Relaxed structures: Cmcm BaZnOS(011) on P21/c La2SiO5(100)

2 cells of BaZnOS(011) on 2 of La2SiO5(100), with [100] along [010]; the film is strained by −1.3% and −4.6% in the plane and +1.8% along its normal. The learned potential PET-MAD placed the film on the substrate, for up to three pairs of terminations. DFT then relaxed up to 6 Å on each side of the interface, with the rest of the substrate held and the rest of the film rigid, and the same atoms of each slab alone.

The interface (28 Ba, 48 La, 148 O, 28 S, 24 Si and 28 Zn atoms), relaxed in r2SCAN+rVV10:
304
Lattice="0 7.5015 0 -14.0234 0 0 0 0 60.48" pbc="T T F"
O -10.835 2.057 7.947
O -3.823 2.057 7.947
O -8.642 4.184 7.906
O -1.63 4.184 7.906
La -10.946 4.416 7.925
La -3.935 4.416 7.925
La -7.441 6.833 7.924
La -0.429 6.833 7.924
O -12.148 7.061 7.904
O -5.136 7.061 7.904
O -7.329 1.685 7.957
O -0.318 1.685 7.957
Si -11.028 0.573 8.536
Si -4.016 0.573 8.536
Si -7.521 3.172 8.541
Si -0.51 3.172 8.541
O -13.211 4.177 8.573
O -6.2 4.177 8.573
O -9.707 7.069 8.573
O -2.695 7.069 8.573
O -11.273 0.82 10.179
O -4.261 0.82 10.179
O -7.767 2.931 10.184
O -0.756 2.931 10.184
O -10.892 4.634 10.176
O -3.881 4.634 10.176
O -7.386 6.611 10.176
O -0.374 6.611 10.176
La -13.231 4.695 11.06
La -6.219 4.695 11.06
La -9.725 6.557 11.058
La -2.714 6.557 11.058
La -13.505 1.007 11.303
La -6.493 1.007 11.303
La -9.999 2.742 11.306
La -2.987 2.742 11.306
O -8.762 0.927 12.188
O -1.751 0.927 12.188
O -12.268 2.817 12.189
O -5.256 2.817 12.189
O -8.498 4.762 12.257
O -1.486 4.762 12.257
O -12.003 6.491 12.257
O -4.991 6.491 12.257
O -13.409 0.531 13.769
O -6.398 0.531 13.769
O -9.903 3.22 13.769
O -2.892 3.22 13.769
Si -8.691 4.335 13.82
Si -1.679 4.335 13.82
Si -12.196 6.917 13.82
Si -5.185 6.917 13.82
O -10.931 0.281 14.398
O -3.919 0.281 14.398
O -7.425 3.47 14.398
O -0.413 3.47 14.398
La -8.595 1.155 14.616
La -1.583 1.155 14.616
La -12.101 2.596 14.616
La -5.089 2.596 14.616
O -12.435 5.646 14.775
O -8.929 5.607 14.775
O -5.423 5.646 14.775
O -1.917 5.607 14.775
O -13.738 1.856 16.406
O -10.232 1.895 16.406
O -6.726 1.856 16.406
O -3.22 1.895 16.406
La -7.06 4.905 16.566
La -0.048 4.905 16.566
La -10.566 6.347 16.566
La -3.554 6.347 16.566
O -11.736 4.032 16.783
O -4.724 4.032 16.783
O -8.23 7.221 16.783
O -1.218 7.221 16.783
Si -13.976 0.585 17.361
Si -6.964 0.585 17.361
Si -10.47 3.166 17.361
Si -3.459 3.166 17.361
O -9.257 4.281 17.412
O -2.246 4.281 17.412
O -12.763 6.971 17.412
O -5.751 6.971 17.412
O -7.161 0.994 18.938
O -0.149 0.994 18.938
O -10.667 2.757 18.938
O -3.655 2.757 18.938
O -13.908 4.699 18.993
O -6.896 4.699 18.993
O -10.402 6.553 18.993
O -3.39 6.553 18.993
La -9.161 4.686 19.886
La -2.149 4.686 19.886
La -12.667 6.566 19.886
La -5.655 6.566 19.886
La -9.456 0.935 20.089
La -2.444 0.935 20.089
La -12.962 2.816 20.089
La -5.95 2.816 20.089
O -11.721 0.948 20.982
O -4.709 0.948 20.982
O -8.215 2.802 20.982
O -1.203 2.802 20.982
O -11.456 4.744 21.037
O -4.444 4.744 21.037
O -7.95 6.508 21.037
O -0.938 6.508 21.037
O -9.36 0.531 22.563
O -2.348 0.531 22.563
O -12.865 3.22 22.563
O -5.854 3.22 22.563
Si -11.652 4.335 22.614
Si -4.641 4.335 22.614
Si -8.147 6.917 22.614
Si -1.135 6.917 22.614
O -13.893 0.281 23.192
O -6.881 0.281 23.192
O -10.387 3.47 23.192
O -3.375 3.47 23.192
La -11.557 1.155 23.41
La -4.545 1.155 23.41
La -8.051 2.596 23.41
La -1.04 2.596 23.41
O -11.891 5.607 23.569
O -8.385 5.646 23.569
O -4.879 5.607 23.569
O -1.373 5.646 23.569
O -13.194 1.895 25.2
O -9.688 1.856 25.2
O -6.182 1.895 25.2
O -2.676 1.856 25.2
La -10.022 4.905 25.359
La -3.01 4.905 25.359
La -13.528 6.347 25.359
La -6.516 6.347 25.359
O -7.686 4.032 25.577
O -0.674 4.032 25.577
O -11.192 7.221 25.577
O -4.18 7.221 25.577
Si -9.926 0.585 26.155
Si -2.915 0.585 26.155
Si -13.432 3.166 26.155
Si -6.421 3.166 26.155
O -12.219 4.281 26.206
O -5.208 4.281 26.206
O -8.713 6.971 26.206
O -1.702 6.971 26.206
O -10.094 1.005 27.721
O -3.119 1.003 27.732
O -6.611 2.742 27.729
O -13.655 2.768 27.728
O -9.815 4.636 27.782
O -2.855 4.694 27.821
O -13.404 6.543 27.781
O -6.345 6.561 27.797
La -8.626 6.488 28.633
La -12.116 4.727 28.687
La -5.119 4.722 28.672
La -1.626 6.55 28.688
La -12.447 0.928 28.863
La -5.401 0.931 28.948
La -8.885 2.772 28.916
La -1.865 2.816 28.939
O -10.879 6.628 29.63
O -11.171 2.803 29.717
O -7.67 0.842 29.788
O -0.739 0.922 29.775
O -4.201 2.833 29.814
O -7.339 4.552 29.916
O -0.313 4.693 29.893
O -3.998 6.638 29.863
O -12.49 0.295 31.224
Si -11.177 6.805 31.266
O -1.858 3.39 31.427
O -8.791 3.117 31.507
Si -7.576 4.244 31.532
Si -0.459 4.265 31.487
Si -4.095 6.929 31.51
O -5.424 0.412 31.721
O -11.329 5.287 31.778
O -10.023 0.307 31.851
O -2.868 0.433 31.896
O -13.461 3.067 31.938
La -11.141 2.895 32.007
La -7.827 0.605 32.075
La -3.981 3.021 32.088
La -0.615 0.736 32.219
O -4.242 5.479 32.202
O -7.831 5.687 32.229
O -6.364 3.424 32.287
O -0.415 5.616 32.384
Zn -13.401 5.638 34.063
Ba -6.06 5.629 34.231
S -12.024 0.101 34.409
Zn -13.091 2.048 34.67
Ba -6.115 2.048 34.682
S -11.942 3.915 34.747
O -0.868 1.69 34.798
O -7.827 0.189 34.916
O -7.941 3.77 35.176
S -3.656 3.791 35.167
S -3.822 0.056 35.31
O -0.69 5.681 35.43
Zn -2.558 1.88 35.746
Ba -9.69 5.747 35.688
Zn -2.564 5.729 35.697
Ba -9.77 1.967 35.955
Zn -7.385 0.069 36.913
Ba -0.273 0.043 37.038
Ba -0.326 3.847 37.098
Zn -7.425 3.851 37.051
S -6.248 5.713 37.5
S -6.292 1.944 37.656
O -9.154 0.067 37.766
O -2.15 1.953 37.777
O -2.208 5.677 37.849
O -9.17 3.811 37.897
S -12.047 1.943 38.143
S -12.012 5.705 38.092
Ba -3.984 0.061 38.614
Ba -3.994 3.829 38.613
Zn -10.908 0.063 38.704
Zn -10.94 3.834 38.722
Ba -8.519 1.942 39.819
Zn -1.628 1.951 39.757
Ba -8.519 5.693 39.819
Zn -1.628 5.702 39.757
S -0.504 0.074 40.308
S -0.504 3.825 40.308
O -10.413 0.071 40.627
O -3.399 1.94 40.63
O -10.413 3.822 40.627
O -3.399 5.69 40.63
S -6.296 0.064 40.944
S -6.296 3.815 40.944
Ba -12.304 1.946 41.436
Ba -12.304 5.697 41.436
Zn -5.17 1.938 41.496
Zn -5.17 5.689 41.496
Zn -9.93 0.075 42.559
Ba -2.797 0.067 42.621
Zn -9.93 3.826 42.559
Ba -2.797 3.817 42.621
S -8.805 1.95 43.109
S -8.805 5.701 43.109
O -11.7 0.064 43.432
O -4.691 1.946 43.428
O -11.7 3.815 43.432
O -4.691 5.697 43.428
S -0.574 1.94 43.746
S -0.574 5.69 43.746
Ba -6.582 0.07 44.238
Ba -6.582 3.821 44.238
Zn -13.472 0.063 44.298
Zn -13.472 3.813 44.298
Ba -11.098 1.942 45.422
Zn -4.207 1.951 45.361
Ba -11.098 5.693 45.422
Zn -4.207 5.702 45.361
S -3.083 0.074 45.911
S -3.083 3.825 45.911
O -12.992 0.071 46.23
O -5.978 1.94 46.234
O -12.992 3.822 46.23
O -5.978 5.69 46.234
S -8.875 0.064 46.548
S -8.875 3.815 46.548
Ba -0.86 1.946 47.039
Ba -0.86 5.697 47.039
Zn -7.75 1.938 47.1
Zn -7.75 5.689 47.1
Zn -12.486 0.068 48.149
Zn -12.486 3.819 48.149
Ba -5.399 0.064 48.249
Ba -5.399 3.815 48.249
S -11.401 1.943 48.756
S -11.401 5.694 48.756
O -0.215 0.065 49.047
O -7.15 1.939 49.015
O -0.215 3.815 49.047
O -7.15 5.69 49.015
S -3.127 1.942 49.286
S -3.127 5.693 49.286
Ba -9.105 0.067 49.782
Ba -9.105 3.818 49.782
Zn -1.978 0.067 49.852
Zn -1.978 3.818 49.852
Ba -13.615 1.941 51.076
Zn -6.825 1.941 51.12
Ba -13.615 5.692 51.076
Zn -6.825 5.691 51.12
O -8.703 1.942 51.482
O -8.703 5.692 51.482
S -5.628 0.066 51.659
S -5.628 3.816 51.659
O -1.599 0.062 51.787
O -1.599 3.813 51.787
Ba -3.26 1.94 52.346
Ba -3.26 5.69 52.346
Zn -10.273 1.943 52.457
Zn -10.273 5.694 52.457
S -11.518 0.068 52.589
S -11.518 3.819 52.589

The strained slab of Cmcm BaZnOS(011) alone (28 Ba, 28 O, 28 S and 28 Zn atoms), relaxed in r2SCAN+rVV10:
112
Lattice="0 7.5015 0 -14.0234 0 0 0 0 32" pbc="T T F"
S -11.891 0.065 6.796
S -11.891 3.816 6.796
Zn -13.132 1.94 6.997
Zn -13.132 5.691 6.997
Ba -6.128 1.941 7.08
Ba -6.128 5.692 7.08
O -7.798 0.066 7.641
O -7.798 3.816 7.641
S -3.754 0.067 7.752
S -3.754 3.817 7.752
O -0.686 1.941 7.948
O -0.686 5.692 7.948
Zn -2.567 1.942 8.316
Zn -2.567 5.693 8.316
Ba -9.783 1.941 8.367
Ba -9.783 5.692 8.367
Zn -7.407 0.065 9.576
Zn -7.407 3.816 9.576
Ba -0.294 0.066 9.65
Ba -0.294 3.817 9.65
S -6.261 1.941 10.135
S -6.261 5.691 10.135
O -9.176 0.064 10.372
O -2.233 1.943 10.408
O -9.176 3.815 10.372
O -2.233 5.694 10.408
S -12.007 1.941 10.662
S -12.007 5.692 10.662
Ba -3.987 0.066 11.182
Ba -3.987 3.817 11.182
Zn -10.921 0.065 11.284
Zn -10.921 3.816 11.284
Zn -1.635 1.946 12.327
Zn -1.635 5.697 12.327
Ba -8.526 1.937 12.389
Ba -8.526 5.688 12.389
S -0.51 0.07 12.877
S -0.51 3.821 12.877
O -10.42 0.066 13.196
O -3.405 1.935 13.2
O -10.42 3.817 13.196
O -3.405 5.686 13.2
S -6.302 0.059 13.514
S -6.302 3.81 13.514
Ba -12.31 1.941 14.006
Ba -12.31 5.692 14.006
Zn -5.177 1.933 14.066
Zn -5.177 5.684 14.066
Zn -9.936 0.071 15.129
Zn -9.936 3.821 15.129
Ba -2.804 0.062 15.19
Ba -2.804 3.813 15.19
S -8.812 1.945 15.679
S -8.812 5.696 15.679
O -11.707 0.06 16.002
O -4.698 1.941 15.998
O -11.707 3.81 16.002
O -4.698 5.692 15.998
S -0.58 1.935 16.316
S -0.58 5.686 16.316
Ba -6.588 0.066 16.808
Ba -6.588 3.817 16.808
Zn -13.478 0.058 16.868
Zn -13.478 3.809 16.868
Zn -4.214 1.946 17.93
Zn -4.214 5.697 17.93
Ba -11.105 1.937 17.992
Ba -11.105 5.688 17.992
S -3.09 0.07 18.481
S -3.09 3.821 18.481
O -12.999 0.066 18.8
O -5.984 1.935 18.803
O -12.999 3.817 18.8
O -5.984 5.686 18.803
S -8.881 0.059 19.117
S -8.881 3.81 19.117
Ba -0.866 1.941 19.609
Ba -0.866 5.692 19.609
Zn -7.756 1.933 19.669
Zn -7.756 5.684 19.669
Zn -12.493 0.063 20.718
Zn -12.493 3.814 20.718
Ba -5.406 0.06 20.819
Ba -5.406 3.81 20.819
S -11.407 1.938 21.326
S -11.407 5.689 21.326
O -0.222 0.06 21.616
O -7.157 1.934 21.585
O -0.222 3.811 21.616
O -7.157 5.685 21.585
S -3.134 1.937 21.856
S -3.134 5.688 21.856
Ba -9.112 0.062 22.352
Zn -1.984 0.062 22.422
Ba -9.112 3.813 22.352
Zn -1.984 3.813 22.422
Ba -13.622 1.936 23.645
Ba -13.622 5.687 23.645
Zn -6.832 1.936 23.69
Zn -6.832 5.687 23.69
O -8.709 1.937 24.052
O -8.709 5.688 24.052
S -5.634 0.061 24.229
S -5.634 3.812 24.229
O -1.606 0.058 24.356
O -1.606 3.808 24.356
Ba -3.267 1.935 24.915
Ba -3.267 5.686 24.915
Zn -10.279 1.939 25.026
Zn -10.279 5.689 25.026
S -11.525 0.064 25.159
S -11.525 3.814 25.159
